Relaxed structures from a DFT study of an O vacancy near the interface of amorphous SiO2 on amorphous InGaZnO4

They can include metastable forms and reference structures, such as a clean host or a free molecule. Learned potentials proposed many of the starting structures, and made any amorphous part.

A periodic cell (Ga20In20O149Si35Zn20, charge +1, net moment 1 μB), relaxed in HSE06:
244
Lattice="11 0 0 0 11 0 0 0 26.3236" pbc="T T T"
Si 8.975 9.757 0.121
O 8.261 0.207 0.388
O 6.478 2.033 0.469
O 4.567 3.97 0.472
Zn 0.473 5.785 0.531
O 1.593 7.539 0.527
O 7.676 8.777 0.466
Zn 8.57 2.164 0.593
Ga 6.351 0.241 0.729
O 2.231 2.512 0.704
O 2.362 10.496 0.84
O 9.547 6.108 0.853
In 5.468 5.833 1.048
O 10.133 9.272 1.145
Ga 1.039 8.772 1.932
Zn 2.979 3.921 1.979
In 8.95 7.635 1.957
In 2.018 1.042 2.229
O 9.028 3.14 2.166
O 1.008 4.746 2.163
O 6.074 10.699 2.429
O 4.262 5.374 2.741
Ga 10.669 3.581 2.832
Zn 4.621 9.388 2.79
O 2.736 8.476 2.885
O 10.935 7.523 3.06
O 0.82 10.288 3.101
O 0.415 1.966 3.218
O 5.979 2.815 3.203
O 3.562 10.946 3.411
Zn 7.854 2.509 3.544
O 3.105 2.553 3.454
O 8.191 8.535 3.62
Ga 5.524 4.479 3.829
Zn 3.656 6.981 3.797
Zn 7.435 10.292 3.837
O 6.999 5.572 3.925
Zn 0.769 5.891 3.909
In 5.081 1.189 4.076
Ga 2.254 9.897 4.219
O 8.568 0.824 4.253
O 5.153 8.183 4.281
O 10.333 4.51 4.459
In 10.657 0.638 4.647
Zn 6.839 7.369 4.844
In 9.941 8.176 4.843
O 2.381 6.133 4.949
Ga 2.59 2.209 5.207
O 6.181 10.837 5.258
O 1.757 0.565 5.402
In 8.39 4.937 5.41
O 4.752 4.568 5.491
O 7.308 3.136 5.577
O 2.65 9.006 5.733
O 10.61 9.85 5.711
O 8.559 6.957 5.8
O 4.281 1.883 5.931
Zn 5.073 9.291 6.019
O 0.179 7.001 6.108
O 10.132 1.866 6.303
O 1.866 3.565 6.255
Zn 10.879 3.663 6.331
Ga 3.139 4.98 6.308
In 7.966 1.252 6.39
Ga 1.884 7.529 6.536
Ga 5.629 3.506 6.775
O 6.24 7.943 6.994
O 9.471 4.789 7.272
In 2.019 10.479 7.285
O 8.211 10.485 7.419
O 2.997 6.385 7.456
O 6.146 1.821 7.618
Ga 10.048 6.603 7.553
Zn 10.072 9.816 7.604
O 4.251 10.146 7.59
Ga 4.514 0.962 7.703
O 6.616 4.893 7.659
O 3.995 3.89 7.927
Ga 7.544 8.844 7.913
O 2.745 1.272 8.168
O 9.239 8.112 8.242
O 1.565 8.61 8.18
Zn 10.382 1.658 8.355
O 8.501 2.224 8.444
Zn 5.71 6.619 8.41
Ga 2.402 3.021 8.499
O 0.328 10.981 8.458
Ga 7.965 4.018 8.623
O 0.569 3.251 8.759
O 0.392 6.136 8.799
Ga 6.806 1.488 9.425
In 2.3 6.976 9.418
O 4.356 7.641 9.508
O 6.87 9.14 9.614
O 5.026 0.715 9.69
Ga 10.792 4.665 9.69
In 4.768 9.614 9.764
O 6.629 3.307 9.933
Zn 4.831 4.085 9.868
O 8.957 4.911 9.914
Zn 0.913 9.655 10.018
O 3.124 3.011 10.28
O 6.297 6.128 10.428
O 3.497 5.557 10.578
O 7.664 0.729 10.847
O 2.854 10.129 10.755
In 8.35 9.704 10.944
O 10.301 10.371 10.866
In 3.14 1.121 11.045
O 1.383 8.001 11.095
Ga 7.939 5.839 11.222
O 0.538 4.974 11.345
Ga 4.785 6.734 11.325
O 9.768 2.518 11.448
Zn 2.371 4.287 11.546
O 8.979 7.276 11.682
In 7.742 2.642 11.849
Ga 10.583 0.909 11.88
O 1.28 1.6 12.016
O 4.761 8.5 12.044
O 5.712 2.51 12.349
In 0.132 6.916 12.364
Zn 10.562 3.847 12.636
O 7.604 4.631 12.573
In 2.696 8.917 12.738
O 7.582 9.489 12.849
O 3.607 1.145 13.1
O 4.574 5.721 13.075
O 9.927 0.047 13.439
O 2.197 6.865 13.378
Si 5.125 1.55 13.547
O 2.471 4.177 13.475
Ga 5.757 9.203 13.525
O 5.933 0.141 13.647
Zn 8.511 7.893 13.551
O 10.243 5.507 13.662
O 10.404 8.39 13.713
Zn 7.911 0.19 13.839
O 1.369 10.133 13.757
In 5.967 4.237 13.896
Si 3.126 5.635 13.899
In 1.91 2.076 14.026
O 8.233 2.099 14.025
O 10.861 2.697 14.16
Si 10.841 9.879 14.164
O 6.642 7.766 14.406
O 4.076 9.222 14.495
O 5.141 2.552 14.783
Si 9.472 2.559 14.99
Si 9.755 5.462 15.2
O 8.65 6.654 15.405
O 9.088 4.036 15.544
O 6.357 5.312 15.528
O 3.417 5.669 15.485
Si 7.003 6.739 15.621
O 10.376 10.036 15.728
O 2.065 1.995 16
Si 4.053 9.697 16.059
O 9.733 1.564 16.23
O 0.021 5.702 16.151
O 5.372 10.614 16.233
O 7.895 10.805 16.413
O 2.741 10.507 16.504
Si 9.504 0.025 16.656
Si 3.58 5.137 17.008
O 6.665 7.405 17.048
O 4.356 3.745 17.052
O 4.239 8.465 17.068
Si 6.501 0.212 17.191
Si 2.453 0.98 17.154
O 6.295 1.803 17.368
O 2.085 4.992 17.631
Si 0.57 5.543 17.645
Si 4.939 2.532 17.91
Si 5.266 7.504 17.853
O 3.778 1.412 17.998
O 4.456 6.121 17.954
O 9.886 10.787 18.197
O 1.27 0.873 18.253
O 0.544 7.036 18.28
O 10.601 4.576 18.517
O 6.459 10.538 18.656
Si 10.906 0.706 19.068
O 10.107 2.093 19.3
O 5.72 8.093 19.301
O 5.33 3.098 19.386
O 2.588 8.152 19.586
Si 1.151 7.416 19.71
Si 10.348 3.602 19.776
Si 5.856 9.628 19.83
O 4.343 9.997 20.293
O 3.085 3.984 20.436
O 0.219 0.036 20.5
O 1.367 6.057 20.537
O 0.17 8.409 20.522
Si 4.671 3.854 20.626
O 0.627 3.566 20.749
O 9.108 4.125 20.709
O 5.201 5.377 20.808
Si 3.333 8.867 20.835
Si 1.772 4.615 21.096
O 6.744 9.825 21.152
Si 0.613 9.734 21.35
O 4.061 7.705 21.724
O 2.193 9.624 21.696
O 4.955 3.036 21.987
Si 5.007 6.428 22.009
Si 8.833 3.968 22.287
O 6.501 6.94 22.315
O 7.525 3.084 22.552
O 1.936 4.83 22.686
Si 6.809 10.432 22.652
O 6.101 0.872 22.823
O 10.87 9.767 22.773
O 8.88 8.046 22.87
O 8.399 10.667 22.909
Si 6.09 2.467 22.965
O 10.134 3.379 23.04
O 8.581 5.419 23.052
Si 7.828 6.877 23.183
O 4.397 5.617 23.308
Si 9.412 9.507 23.356
O 6.219 9.409 23.727
Si 2.959 5.095 23.885
O 5.726 2.923 24.478
Si 10.578 3.385 24.598
O 2.959 3.697 24.719
O 2.458 6.351 24.807
O 7.449 6.867 24.77
O 0.755 2.309 24.855
O 9.525 9.552 24.964
O 3.062 0.954 25.078
O 2.921 9.12 25.071
O 10.888 4.893 25.155
Si 2.288 2.376 25.409
O 9.18 3.088 25.39
In 6.067 8.419 25.435
In 8.692 5.247 25.546
Si 2.808 7.628 25.74
Si 3.3 10.527 25.851
Si 5.84 3.325 26.034
O 4.946 10.344 26.184
O 6.893 4.562 26.269
O 4.382 7.392 26.264

A periodic cell (Ga20In20O149Si35Zn20, charge +1, net moment 1 μB), relaxed in HSE06:
244
Lattice="11 0 0 0 11 0 0 0 26.3236" pbc="T T T"
Si 9.235 9.979 0.099
O 7.533 9.69 0.21
O 6.695 1.816 0.37
O 9.451 0.465 0.52
O 4.675 3.715 0.521
Zn 0.494 5.739 0.539
O 1.626 7.457 0.55
Zn 8.782 2.182 0.632
Ga 6.309 0.074 0.72
O 2.194 2.485 0.717
O 2.163 10.41 0.82
In 5.455 5.699 0.923
O 9.542 6.021 0.881
O 10.115 9.014 1.09
Ga 1.049 8.783 1.878
Zn 2.966 3.867 2.006
In 9.046 7.517 2.051
In 1.925 1.01 2.219
O 9.007 3.243 2.215
O 1.018 4.728 2.192
O 6.045 10.71 2.467
O 4.278 5.343 2.666
Zn 4.6 9.374 2.81
Ga 10.661 3.596 2.876
O 2.716 8.461 2.876
O 10.948 7.493 3.117
O 0.764 10.257 3.115
O 5.976 2.79 3.188
O 0.394 1.975 3.264
O 3.506 10.933 3.358
O 3.087 2.519 3.457
Zn 7.847 2.487 3.528
O 8.187 8.53 3.583
Zn 3.647 6.943 3.74
Ga 5.533 4.464 3.794
O 7.005 5.559 3.902
Zn 0.778 5.88 3.948
Zn 7.414 10.281 3.859
In 5.041 1.169 4.044
Ga 2.222 9.876 4.209
O 8.544 0.813 4.28
O 5.136 8.144 4.261
O 10.344 4.519 4.505
In 10.635 0.628 4.663
Zn 6.825 7.356 4.814
O 2.404 6.125 4.949
In 9.939 8.182 4.874
Ga 2.572 2.195 5.209
O 6.124 10.805 5.245
O 1.745 0.548 5.4
In 8.387 4.938 5.409
O 4.755 4.556 5.459
O 7.302 3.14 5.581
O 2.654 8.999 5.725
O 10.612 9.848 5.741
O 8.533 6.965 5.775
O 4.271 1.869 5.917
Zn 5.04 9.265 6.014
O 0.181 6.991 6.125
O 10.128 1.863 6.319
O 1.867 3.559 6.265
Ga 3.155 4.972 6.306
In 7.965 1.265 6.405
Zn 10.876 3.662 6.359
Ga 1.892 7.522 6.536
Ga 5.636 3.504 6.754
O 6.221 7.938 6.995
O 9.456 4.8 7.282
In 2.007 10.472 7.282
O 8.202 10.478 7.404
O 2.998 6.376 7.459
O 6.138 1.816 7.611
Ga 10.06 6.599 7.578
Zn 10.06 9.816 7.629
O 4.236 10.139 7.595
Ga 4.506 0.956 7.678
O 6.607 4.894 7.655
O 3.998 3.886 7.907
Ga 7.528 8.841 7.902
O 2.737 1.269 8.154
O 9.225 8.105 8.235
O 1.561 8.603 8.176
Zn 10.373 1.653 8.37
O 8.492 2.228 8.448
Zn 5.703 6.618 8.41
Ga 2.395 3.02 8.473
O 0.324 10.978 8.472
Ga 7.957 4.025 8.622
O 0.559 3.252 8.749
O 0.392 6.13 8.82
Ga 6.785 1.493 9.425
In 2.3 6.976 9.421
O 4.351 7.642 9.513
O 6.863 9.148 9.606
O 5.012 0.719 9.685
Ga 10.786 4.653 9.703
In 4.759 9.617 9.755
O 6.617 3.313 9.928
Zn 4.819 4.086 9.852
O 8.952 4.907 9.92
Zn 0.912 9.659 10.028
O 3.111 3.014 10.259
O 6.3 6.14 10.427
O 3.5 5.554 10.575
O 7.655 0.736 10.842
O 2.847 10.13 10.753
In 8.337 9.711 10.94
O 10.291 10.37 10.869
In 3.139 1.124 11.029
O 1.38 8.002 11.098
Ga 7.937 5.843 11.223
Ga 4.785 6.736 11.325
O 9.769 2.52 11.446
O 0.536 4.97 11.352
Zn 2.371 4.284 11.537
O 8.98 7.277 11.684
In 7.742 2.647 11.842
Ga 10.579 0.908 11.882
O 1.278 1.597 12.008
O 4.755 8.501 12.049
O 5.713 2.509 12.345
In 0.129 6.917 12.367
Zn 10.56 3.848 12.642
O 7.601 4.633 12.572
In 2.694 8.919 12.741
O 7.578 9.493 12.847
O 3.608 1.144 13.084
O 4.572 5.721 13.073
O 9.925 0.049 13.443
O 2.195 6.864 13.379
Si 5.123 1.549 13.541
O 2.47 4.175 13.465
Zn 8.509 7.899 13.549
Ga 5.751 9.204 13.528
O 5.931 0.141 13.651
O 10.241 5.51 13.666
O 10.402 8.392 13.718
Zn 7.907 0.194 13.838
O 1.366 10.136 13.76
In 5.964 4.234 13.891
Si 3.123 5.631 13.894
In 1.911 2.074 14.013
O 8.232 2.104 14.021
O 10.861 2.695 14.161
Si 10.839 9.881 14.168
O 6.639 7.765 14.399
O 4.07 9.225 14.502
O 5.137 2.55 14.777
Si 9.47 2.562 14.989
Si 9.753 5.468 15.204
O 8.646 6.657 15.407
O 9.091 4.039 15.546
O 6.356 5.31 15.522
O 3.414 5.657 15.481
Si 6.998 6.738 15.616
O 10.377 10.039 15.733
O 2.098 2.011 15.982
Si 4.045 9.701 16.066
O 9.727 1.567 16.229
O 0.018 5.715 16.155
O 5.368 10.611 16.238
O 7.894 10.801 16.415
O 2.738 10.519 16.514
Si 9.502 0.029 16.658
Si 3.577 5.122 17.002
O 6.649 7.405 17.038
Si 2.456 1 17.148
O 4.372 3.741 17.052
O 4.225 8.468 17.077
Si 6.5 0.202 17.196
O 6.297 1.793 17.381
O 2.082 4.959 17.621
Si 0.577 5.54 17.643
Si 5.252 7.497 17.85
Si 4.945 2.53 17.92
O 4.441 6.116 17.949
O 3.775 1.419 18.011
O 1.25 0.929 18.225
O 9.884 10.807 18.201
O 0.593 7.028 18.285
O 10.591 4.593 18.519
O 6.458 10.518 18.656
Si 10.901 0.741 19.06
O 10.081 2.114 19.315
O 5.72 8.068 19.3
O 5.342 3.106 19.391
O 2.626 8.137 19.612
Si 1.18 7.416 19.72
Si 10.341 3.625 19.782
Si 5.888 9.595 19.836
O 3.107 4.026 20.424
O 4.394 9.972 20.354
O 0.256 0.065 20.477
O 0.19 8.433 20.49
Si 4.689 3.872 20.629
O 1.362 6.071 20.585
O 0.643 3.566 20.723
O 9.121 4.182 20.729
O 5.242 5.386 20.827
Si 3.356 8.854 20.871
Si 1.781 4.614 21.098
O 6.831 9.765 21.127
Si 0.627 9.755 21.324
O 2.202 9.628 21.699
O 4.056 7.679 21.766
O 4.957 3.054 21.995
Si 5.012 6.41 22.046
Si 8.833 3.993 22.303
O 6.49 6.932 22.41
O 7.532 3.094 22.543
Si 6.794 10.398 22.621
O 6.119 0.858 22.666
O 1.947 4.758 22.696
O 10.85 9.799 22.723
Si 6.106 2.434 22.925
O 8.889 8.035 22.86
O 10.155 3.417 23.022
O 8.353 10.617 23.027
O 8.55 5.418 23.137
Si 7.833 6.899 23.248
O 4.403 5.566 23.321
Si 9.436 9.485 23.375
O 6.051 9.43 23.652
Si 2.969 5.032 23.891
O 5.752 2.767 24.472
Si 10.599 3.411 24.581
O 0.76 2.322 24.825
O 2.996 3.652 24.753
O 2.461 6.283 24.81
O 7.499 6.974 24.858
O 9.645 9.447 24.964
O 2.986 0.89 25.11
O 10.932 4.909 25.149
O 2.856 9.049 25.071
Si 2.272 2.345 25.422
O 9.19 3.139 25.357
In 6.045 8.509 25.402
In 8.702 5.231 25.541
Si 2.811 7.556 25.737
Si 3.171 10.455 25.871
Si 5.946 3.133 26.029
O 6.908 4.461 26.203
O 4.409 7.336 26.216
O 4.79 10.279 26.268

A periodic cell (Ga20In20O149Si35Zn20), relaxed in HSE06:
244
Lattice="11 0 0 0 11 0 0 0 26.3236" pbc="T T T"
Si 9.041 9.704 0.222
O 8.362 0.201 0.464
O 6.556 2.024 0.488
O 4.653 3.961 0.503
O 1.597 7.589 0.521
O 7.61 8.875 0.47
Zn 8.65 2.144 0.607
Ga 6.461 0.215 0.741
O 2.282 2.563 0.732
Zn 0.321 5.963 0.719
O 9.386 6.273 0.937
O 2.583 10.61 0.888
In 5.507 5.846 1.017
O 10.233 9.326 1.182
In 7.79 7.177 1.901
Ga 0.892 8.743 1.941
Zn 2.973 3.962 2.002
O 9.03 3.196 2.171
O 0.99 4.755 2.185
In 2.065 1.067 2.254
O 6.065 10.698 2.435
O 4.256 5.381 2.734
Ga 10.679 3.581 2.848
Zn 4.6 9.408 2.767
O 2.798 8.491 2.853
O 0.145 7.461 3.107
O 0.863 10.301 3.097
O 0.41 1.955 3.195
O 5.98 2.823 3.217
Zn 7.853 2.493 3.498
O 3.095 2.58 3.49
O 3.582 10.963 3.512
O 8.088 8.421 3.562
Ga 5.512 4.493 3.815
Zn 3.666 6.995 3.781
Zn 7.462 10.229 3.799
O 7.004 5.584 3.964
Zn 0.832 5.854 3.954
In 5.122 1.184 4.101
O 8.554 0.808 4.183
Ga 2.274 9.832 4.182
O 5.157 8.202 4.325
O 10.36 4.472 4.502
In 10.648 0.599 4.593
In 9.914 8.085 4.629
O 2.443 6.111 4.982
Zn 6.827 7.371 4.979
Ga 2.582 2.171 5.221
O 6.259 10.848 5.279
O 1.703 0.56 5.437
In 8.415 4.897 5.402
O 4.775 4.542 5.497
O 7.311 3.115 5.591
O 10.386 9.802 5.586
O 2.61 8.999 5.74
O 8.614 6.917 5.814
O 4.269 1.841 5.95
Zn 5.087 9.313 6.008
O 0.183 7.02 6.067
In 7.943 1.19 6.333
O 10.098 1.822 6.277
O 1.883 3.531 6.313
Zn 10.876 3.61 6.345
Ga 3.171 4.956 6.328
Ga 1.885 7.494 6.522
Ga 5.665 3.494 6.773
O 6.265 7.94 7.004
O 9.469 4.763 7.287
In 2.033 10.466 7.277
O 3.002 6.366 7.473
Ga 10.021 6.618 7.47
Zn 10.048 9.79 7.49
O 8.179 10.527 7.537
O 6.151 1.81 7.612
O 4.266 10.138 7.582
Ga 4.517 0.958 7.718
O 6.617 4.895 7.672
O 4.012 3.865 7.928
Ga 7.552 8.849 7.945
O 2.745 1.239 8.224
O 9.242 8.113 8.244
O 1.583 8.601 8.188
Zn 10.358 1.617 8.323
Zn 5.716 6.609 8.419
O 0.297 10.937 8.4
O 8.504 2.221 8.456
Ga 2.385 3.009 8.457
Ga 7.98 4.015 8.611
O 0.549 3.226 8.752
O 0.374 6.141 8.754
Ga 6.848 1.468 9.393
In 2.289 6.959 9.408
O 4.355 7.631 9.508
Ga 10.781 4.674 9.645
O 6.86 9.093 9.646
O 5.046 0.699 9.688
In 4.765 9.605 9.761
O 6.63 3.29 9.928
Zn 4.826 4.057 9.854
O 8.951 4.898 9.926
Zn 0.882 9.621 9.958
O 3.105 3.013 10.26
O 6.293 6.117 10.436
O 3.488 5.55 10.577
O 2.845 10.118 10.746
O 7.664 0.719 10.854
In 8.354 9.7 10.931
O 10.306 10.362 10.857
In 3.12 1.115 11
O 1.368 7.996 11.085
Ga 7.936 5.834 11.219
O 0.521 4.976 11.318
Ga 4.776 6.727 11.315
O 9.757 2.51 11.453
Zn 2.351 4.279 11.525
O 8.978 7.267 11.688
In 7.731 2.652 11.819
Ga 10.576 0.902 11.864
O 1.271 1.595 12.001
O 4.75 8.493 12.039
O 5.707 2.526 12.348
In 0.122 6.911 12.352
Zn 10.557 3.847 12.617
O 7.607 4.632 12.579
In 2.679 8.924 12.708
O 7.575 9.483 12.84
O 3.596 1.148 13.065
O 4.564 5.717 13.074
O 9.921 0.044 13.428
O 2.188 6.867 13.366
Si 5.108 1.55 13.527
O 2.454 4.176 13.459
Zn 8.504 7.894 13.547
Ga 5.745 9.203 13.509
O 5.922 0.143 13.619
O 10.266 5.502 13.673
O 10.399 8.388 13.714
Zn 7.901 0.199 13.792
O 1.362 10.133 13.757
In 5.957 4.227 13.883
Si 3.111 5.632 13.885
In 1.903 2.07 14.008
O 8.222 2.1 14.019
O 10.854 2.698 14.15
Si 10.833 9.879 14.159
O 6.625 7.768 14.4
O 4.063 9.232 14.477
O 5.113 2.543 14.772
Si 9.464 2.559 14.977
Si 9.749 5.461 15.201
O 8.634 6.648 15.384
O 9.08 4.035 15.536
O 6.341 5.307 15.516
O 3.387 5.667 15.476
Si 6.988 6.733 15.606
O 10.369 10.043 15.724
O 2.047 1.988 15.986
Si 4.045 9.707 16.039
O 9.729 1.571 16.224
O 10.985 5.712 16.189
O 5.362 10.63 16.204
O 7.888 10.814 16.407
O 2.735 10.509 16.5
Si 9.497 0.035 16.651
O 4.339 3.753 17.042
Si 3.557 5.141 16.999
O 6.656 7.392 17.038
O 4.24 8.474 17.046
Si 2.442 0.982 17.148
Si 6.489 0.224 17.167
O 6.282 1.816 17.348
O 2.066 4.987 17.631
Si 0.553 5.546 17.674
Si 5.254 7.508 17.839
Si 4.928 2.542 17.9
O 4.431 6.133 17.938
O 3.768 1.421 17.988
O 9.878 10.802 18.193
O 1.265 0.872 18.256
O 0.548 7.039 18.311
O 10.592 4.581 18.56
O 6.435 10.546 18.626
Si 10.904 0.701 19.079
O 10.121 2.093 19.332
O 5.71 8.102 19.282
O 5.33 3.11 19.369
O 2.594 8.185 19.596
Si 1.176 7.415 19.735
Si 10.351 3.602 19.821
Si 5.868 9.634 19.815
O 4.369 10.011 20.317
O 0.212 0.004 20.499
O 3.095 3.93 20.473
O 1.436 6.045 20.528
Si 4.689 3.859 20.627
O 0.189 8.379 20.576
O 0.637 3.574 20.781
O 9.115 4.111 20.764
O 5.17 5.4 20.773
Si 3.345 8.889 20.852
Si 1.799 4.606 21.126
O 6.815 9.831 21.092
Si 0.612 9.724 21.386
O 4.077 7.721 21.72
O 2.2 9.642 21.713
O 5.037 3.068 21.982
Si 5.025 6.442 21.992
O 6.535 6.923 22.262
Si 8.862 3.983 22.355
O 7.583 3.061 22.643
Si 6.826 10.414 22.609
O 6.123 0.858 22.739
O 1.962 4.849 22.707
O 10.869 9.773 22.808
O 8.894 8.043 22.872
Si 6.126 2.442 22.977
O 8.398 10.643 22.956
O 10.194 3.463 23.098
O 8.577 5.435 23.091
Si 7.822 6.893 23.196
O 4.43 5.638 23.295
Si 9.417 9.488 23.414
O 6.161 9.37 23.612
Si 2.985 5.169 23.9
O 5.695 2.804 24.492
Si 10.63 3.467 24.665
O 2.486 6.466 24.748
O 3.011 3.798 24.771
O 7.415 6.922 24.768
O 0.827 2.407 24.876
O 9.506 9.491 25.016
O 3.124 1.038 25.068
O 2.963 9.201 25.101
O 10.885 4.981 25.253
Si 2.355 2.455 25.439
O 9.251 3.103 25.436
In 6.046 8.487 25.387
In 8.725 5.298 25.593
Si 2.818 7.696 25.75
Si 3.403 10.615 25.845
Si 5.893 3.29 26.023
O 6.916 4.542 26.111
O 5.06 10.405 26.095
O 4.394 7.423 26.26

A periodic cell (Ga20In20O149Si35Zn20), relaxed in HSE06:
244
Lattice="11 0 0 0 11 0 0 0 26.3236" pbc="T T T"
O 4.407 7.484 0.049
O 6.701 4.508 0.115
Si 9.276 9.938 0.092
O 7.572 9.769 0.18
O 9.694 0.41 0.417
O 6.923 1.806 0.371
Zn 8.948 2.09 0.525
O 4.589 3.006 0.61
Zn 0.44 5.761 0.556
O 1.575 7.528 0.558
Ga 6.338 0.127 0.72
O 1.999 2.56 0.725
O 9.495 5.986 0.912
O 2.365 10.534 0.857
O 9.979 8.934 1.171
In 5.959 6.22 1.318
Zn 3.249 3.747 1.837
In 8.678 7.479 1.96
Ga 0.87 8.629 1.988
O 9.117 3.15 2.137
In 1.94 1.027 2.199
O 1.006 4.767 2.2
O 6.002 10.69 2.447
O 4.432 5.334 2.559
Ga 10.73 3.579 2.849
Zn 4.528 9.35 2.774
O 2.633 8.401 2.908
O 10.841 7.415 3.108
O 0.722 10.223 3.089
O 6.036 2.754 3.217
O 0.484 1.987 3.365
Zn 7.894 2.401 3.362
O 3.163 2.5 3.43
O 3.484 10.888 3.419
Zn 3.635 6.879 3.684
O 8.124 8.502 3.674
Ga 5.55 4.418 3.793
O 7.001 5.553 3.912
Zn 0.771 5.856 3.905
Zn 7.362 10.249 3.857
In 5.018 1.156 4.026
O 8.528 0.785 4.235
O 5.105 8.115 4.234
Ga 2.176 9.832 4.194
O 10.33 4.462 4.505
In 10.614 0.588 4.648
In 9.898 8.133 4.832
O 2.399 6.092 4.923
Zn 6.798 7.337 4.895
Ga 2.532 2.165 5.149
O 6.111 10.813 5.257
O 1.709 0.521 5.407
O 4.74 4.538 5.442
In 8.401 4.879 5.373
O 7.257 3.142 5.639
O 2.63 8.982 5.73
O 10.583 9.801 5.715
O 8.552 6.891 5.836
O 4.224 1.843 5.906
Zn 4.986 9.256 5.969
O 0.167 6.972 6.106
O 1.849 3.518 6.247
O 10.079 1.822 6.306
Zn 10.855 3.612 6.331
Ga 3.127 4.941 6.277
In 7.911 1.242 6.364
Ga 1.87 7.496 6.519
Ga 5.623 3.499 6.752
O 6.202 7.925 6.953
O 9.429 4.747 7.292
In 1.978 10.454 7.269
O 2.966 6.34 7.444
O 8.176 10.469 7.388
Ga 9.995 6.581 7.519
Ga 4.471 0.942 7.639
O 6.098 1.798 7.616
Zn 10.033 9.793 7.593
O 4.224 10.121 7.581
O 6.553 4.892 7.698
O 3.968 3.86 7.891
Ga 7.504 8.833 7.877
O 2.715 1.231 8.184
O 9.194 8.095 8.236
O 1.554 8.588 8.182
Zn 10.33 1.627 8.347
O 8.455 2.203 8.449
Ga 2.366 2.991 8.448
Zn 5.683 6.605 8.399
O 0.288 10.953 8.458
Ga 7.942 4.008 8.601
O 0.533 3.227 8.733
O 0.346 6.131 8.79
Ga 6.758 1.476 9.413
In 2.273 6.946 9.401
O 4.334 7.622 9.496
O 6.834 9.132 9.581
O 4.989 0.696 9.697
Ga 10.764 4.648 9.664
In 4.728 9.602 9.724
Zn 4.795 4.065 9.819
O 6.593 3.295 9.93
O 8.93 4.867 9.927
Zn 0.892 9.627 10.001
O 3.085 3.001 10.244
O 6.297 6.145 10.436
O 3.487 5.54 10.566
O 7.636 0.718 10.832
O 2.826 10.105 10.753
In 8.317 9.699 10.902
O 10.28 10.337 10.871
In 3.133 1.105 11.004
O 1.37 7.974 11.092
Ga 7.929 5.824 11.218
O 0.519 4.952 11.324
Ga 4.773 6.719 11.315
O 9.759 2.486 11.446
Zn 2.353 4.268 11.522
O 8.982 7.25 11.682
In 7.732 2.641 11.813
Ga 10.575 0.879 11.874
O 1.272 1.567 12.002
O 4.74 8.479 12.049
O 5.716 2.502 12.354
In 0.119 6.896 12.355
Zn 10.553 3.828 12.62
O 7.605 4.617 12.573
In 2.683 8.903 12.726
O 7.565 9.476 12.815
O 3.605 1.133 13.069
O 4.568 5.701 13.068
O 9.923 0.028 13.444
O 2.192 6.848 13.381
Si 5.116 1.536 13.538
O 2.461 4.16 13.453
Zn 8.504 7.894 13.531
Ga 5.746 9.191 13.515
O 5.928 0.129 13.643
O 10.256 5.486 13.665
O 10.396 8.372 13.721
Zn 7.905 0.186 13.794
O 1.363 10.111 13.766
In 5.964 4.216 13.887
Si 3.121 5.612 13.888
In 1.91 2.058 14.001
O 8.23 2.091 14.015
O 10.861 2.682 14.148
Si 10.834 9.86 14.172
O 6.651 7.768 14.406
O 4.074 9.221 14.5
O 5.122 2.536 14.778
Si 9.471 2.548 14.976
Si 9.763 5.451 15.201
O 8.654 6.638 15.403
O 9.095 4.024 15.54
O 6.355 5.306 15.511
O 3.421 5.628 15.476
Si 7.008 6.729 15.614
O 10.373 10.025 15.738
O 2.095 1.997 15.974
Si 4.057 9.704 16.061
O 9.736 1.559 16.22
O 0.025 5.696 16.16
O 5.369 10.632 16.231
O 7.895 10.803 16.42
O 2.743 10.509 16.512
Si 9.503 0.025 16.658
Si 3.594 5.117 17.006
O 6.668 7.388 17.043
Si 2.457 0.991 17.145
O 4.397 3.744 17.083
O 4.258 8.478 17.074
Si 6.503 0.209 17.198
O 6.3 1.798 17.4
O 2.098 4.945 17.621
Si 0.593 5.526 17.646
O 4.446 6.13 17.944
Si 5.273 7.503 17.856
O 3.772 1.414 18.009
Si 4.946 2.522 17.953
O 1.254 0.913 18.224
O 9.882 10.815 18.203
O 0.614 7.015 18.283
O 10.61 4.583 18.524
O 6.463 10.517 18.651
Si 10.909 0.733 19.069
O 10.114 2.117 19.34
O 5.742 8.079 19.304
O 5.324 3.062 19.439
O 2.637 8.17 19.583
Si 1.214 7.408 19.713
Si 10.354 3.634 19.804
Si 5.905 9.608 19.848
O 4.408 9.982 20.355
O 0.252 0.035 20.477
O 3.107 3.943 20.529
O 0.208 8.401 20.492
O 1.453 6.068 20.566
Si 4.697 3.827 20.697
O 9.113 4.193 20.715
O 0.641 3.606 20.762
O 5.219 5.358 20.83
Si 3.365 8.863 20.859
O 6.852 9.818 21.128
Si 1.802 4.62 21.16
Si 0.629 9.728 21.329
O 4.061 7.676 21.73
O 2.208 9.626 21.691
Si 5.017 6.412 22.034
O 5.015 3.034 22.064
Si 8.829 3.992 22.295
O 6.503 6.932 22.343
O 7.592 3.004 22.507
O 10.851 9.755 22.724
Si 6.812 10.375 22.659
O 6.136 0.83 22.794
O 1.955 4.831 22.752
O 8.894 7.979 22.863
Si 6.167 2.419 23.003
O 10.181 3.486 22.997
O 8.472 5.377 23.138
O 8.37 10.56 23.086
Si 7.804 6.872 23.25
O 4.419 5.603 23.325
Si 9.452 9.413 23.402
O 6.071 9.335 23.613
Si 2.984 5.136 23.95
O 5.902 2.839 24.537
Si 10.622 3.528 24.555
O 0.791 2.44 24.757
O 2.528 6.423 24.83
O 3.017 3.789 24.858
O 7.436 6.943 24.851
O 9.685 9.32 24.985
O 2.989 1.003 25.08
O 10.927 5.008 25.135
O 2.878 9.148 25.102
O 9.196 3.209 25.322
Si 2.27 2.442 25.447
In 6.026 8.552 25.431
In 8.55 5.192 25.639
Si 2.832 7.669 25.817
Si 3.245 10.579 25.844
O 4.886 10.405 26.133
Si 5.948 3.06 26.152
